Relaxed surfaces of YGaFe11 (P4/nmm)

Miller indices refer to the conventional cell with roughly a = 4.1 Å, c = 21.0 Å. A slab's termination, or an adsorbate's site, needn't be the most stable one. Unless it was free, the lattice is the bulk crystal's, which may come from another functional.

A (113) slab (88 Fe, 8 Ga and 8 Y atoms, net moment 239.7 μB), relaxed in r2SCAN with the first 54 atoms held:
104
Lattice="5.8346 0 0 2.9173 22.4882 0 0 0 29.5818" pbc="T T F"
Fe 2.917 11.092 12.194
Fe 5.835 11.067 12.183
Ga 2.917 3.74 12.254
Fe 4.376 15.522 12.482
Fe 7.293 15.522 12.482
Y 5.835 4.505 12.578
Fe 2.917 19.95 12.769
Fe 5.835 19.953 12.77
Fe 1.459 1.824 13.028
Fe 4.376 1.824 13.028
Fe 1.459 9.311 13.025
Fe 4.376 9.311 13.025
Fe 2.917 13.673 13.284
Fe 5.835 13.67 13.283
Y 2.917 6.63 13.476
Fe 4.376 18.101 13.571
Fe 7.293 18.101 13.571
Ga 5.835 7.395 13.799
Fe 5.835 0.043 13.859
Fe 2.917 0.068 13.87
Fe 4.376 11.816 14.083
Fe 7.293 11.816 14.083
Fe 2.917 16.243 14.37
Fe 5.835 16.245 14.371
Fe 4.376 20.672 14.658
Fe 7.293 20.672 14.658
Ga 5.835 2.604 14.942
Fe 2.917 9.932 14.87
Fe 5.835 9.957 14.881
Fe 4.376 14.386 15.169
Fe 7.293 14.386 15.169
Y 2.917 3.369 15.265
Fe 2.917 18.818 15.458
Fe 5.835 18.814 15.456
Fe 1.459 0.689 15.716
Fe 4.376 0.689 15.716
Fe 1.459 8.175 15.712
Fe 4.376 8.175 15.712
Fe 2.917 12.534 15.97
Fe 5.835 12.538 15.972
Y 5.835 5.495 16.163
Fe 4.376 16.966 16.259
Fe 7.293 16.966 16.259
Ga 2.917 6.26 16.486
Fe 5.835 21.396 16.547
Fe 2.917 21.42 16.557
Fe 1.459 10.68 16.77
Fe 4.376 10.68 16.77
Fe 2.917 15.109 17.058
Fe 5.835 15.108 17.057
Fe 4.376 19.537 17.345
Fe 7.293 19.537 17.345
Fe 2.917 8.821 17.568
Fe 5.835 8.797 17.558
Fe 4.297 11.955 7.712
Fe 7.372 11.955 7.712
Y 2.917 9.455 8.088
Ga 5.835 10 8.298
Fe 4.369 14.254 8.767
Fe 7.3 14.254 8.767
Fe 5.835 12.363 9.541
Fe 2.917 12.332 9.569
Fe 4.374 16.693 9.865
Fe 7.295 16.693 9.865
Fe 1.435 10.507 10.315
Fe 4.399 10.507 10.315
Fe 2.917 14.832 10.613
Fe 5.835 14.847 10.609
Y 5.835 8.043 10.751
Fe 4.371 19.21 10.96
Fe 7.298 19.21 10.96
Ga 2.917 8.638 11.087
Fe 4.385 12.978 11.448
Fe 7.284 12.978 11.448
Fe 2.917 17.379 11.685
Fe 5.835 17.388 11.687
Fe 4.359 21.786 12.041
Fe 7.31 21.786 12.041
Ga 2.917 1.374 17.644
Y 5.835 2.016 17.945
Fe 4.375 13.248 17.854
Fe 7.294 13.248 17.854
Fe 2.917 17.663 18.099
Fe 5.835 17.663 18.102
Fe 4.368 21.989 18.448
Fe 7.301 21.989 18.448
Fe 2.917 11.414 18.573
Fe 5.835 11.399 18.563
Fe 4.379 15.802 18.924
Fe 7.29 15.802 18.924
Fe 2.917 20.188 19.247
Fe 5.835 20.224 19.266
Fe 5.835 13.947 19.66
Fe 2.917 13.956 19.662
Fe 4.384 18.313 19.982
Fe 7.285 18.313 19.982
Ga 5.835 0.144 20.419
Y 2.917 0.741 20.619
Fe 5.835 16.442 20.738
Fe 2.917 16.452 20.726
Fe 4.385 20.723 21.188
Fe 7.284 20.723 21.188
Fe 2.917 18.891 21.795
Fe 5.835 18.909 21.791

A (103) slab (66 Fe, 6 Ga and 6 Y atoms, net moment 178 μB), relaxed in r2SCAN with the first 32 atoms held:
78
Lattice="4.1257 0 0 0 24.1312 0 0 0 25.6603" pbc="T T F"
Fe 1.031 10.314 10.833
Ga 1.031 2.427 10.927
Fe 3.094 18.456 10.892
Ga 3.094 6.892 11.192
Fe 1.031 14.994 11.227
Fe 3.094 23.136 11.285
Fe 3.094 11.54 11.566
Fe 1.031 19.649 11.605
Fe 1.031 0.113 11.947
Fe 1.031 8.148 11.942
Fe 3.094 16.195 11.944
Fe 1.031 12.739 12.282
Fe 3.094 20.852 12.323
Y 1.031 5.121 12.536
Fe 3.094 9.279 12.618
Fe 1.031 17.398 12.663
Fe 3.094 13.936 12.997
Fe 1.031 22.055 13.042
Y 3.094 2.082 13.124
Fe 1.031 10.482 13.337
Fe 3.094 18.595 13.378
Fe 3.094 7.09 13.713
Fe 1.031 15.139 13.716
Fe 3.094 23.186 13.718
Fe 3.094 11.684 14.055
Fe 1.031 19.794 14.094
Fe 1.031 8.198 14.375
Fe 3.094 16.34 14.434
Ga 1.031 0.311 14.469
Ga 3.094 4.776 14.733
Fe 1.031 12.878 14.768
Fe 3.094 21.02 14.827
Ga 3.094 9.275 7.649
Fe 3.094 0.97 7.858
Fe 1.031 17.064 7.874
Fe 3.094 13.552 8.188
Fe 1.031 10.447 8.296
Fe 1.031 21.602 8.254
Fe 3.094 18.352 8.431
Fe 1.031 2.232 8.46
Fe 1.031 14.808 8.818
Fe 3.094 22.91 8.888
Y 1.031 7.453 8.964
Fe 3.094 11.354 9.171
Fe 1.031 19.384 9.196
Fe 3.094 16.026 9.339
Fe 1.031 0.006 9.446
Y 3.094 4.132 9.443
Fe 1.031 12.586 9.724
Fe 3.094 20.666 9.739
Fe 3.094 1.238 10.131
Fe 3.094 9.177 10.168
Fe 1.031 17.212 10.208
Fe 3.094 13.795 10.522
Fe 1.031 21.878 10.564
Fe 3.094 9.456 15.096
Fe 1.031 17.538 15.138
Fe 1.031 5.965 15.53
Fe 3.094 14.122 15.452
Fe 1.031 22.157 15.492
Fe 1.031 10.668 15.921
Fe 3.094 18.747 15.937
Y 1.031 3.071 16.218
Fe 3.094 7.197 16.214
Fe 1.031 15.307 16.322
Fe 3.094 11.95 16.465
Fe 1.031 19.98 16.489
Y 3.094 23.881 16.697
Fe 1.031 8.423 16.772
Fe 3.094 16.525 16.842
Fe 3.094 4.97 17.201
Fe 1.031 12.982 17.23
Fe 3.094 9.732 17.406
Fe 3.094 20.887 17.364
Fe 1.031 17.782 17.472
Fe 1.031 6.232 17.803
Fe 3.094 14.27 17.786
Ga 1.031 22.058 18.012
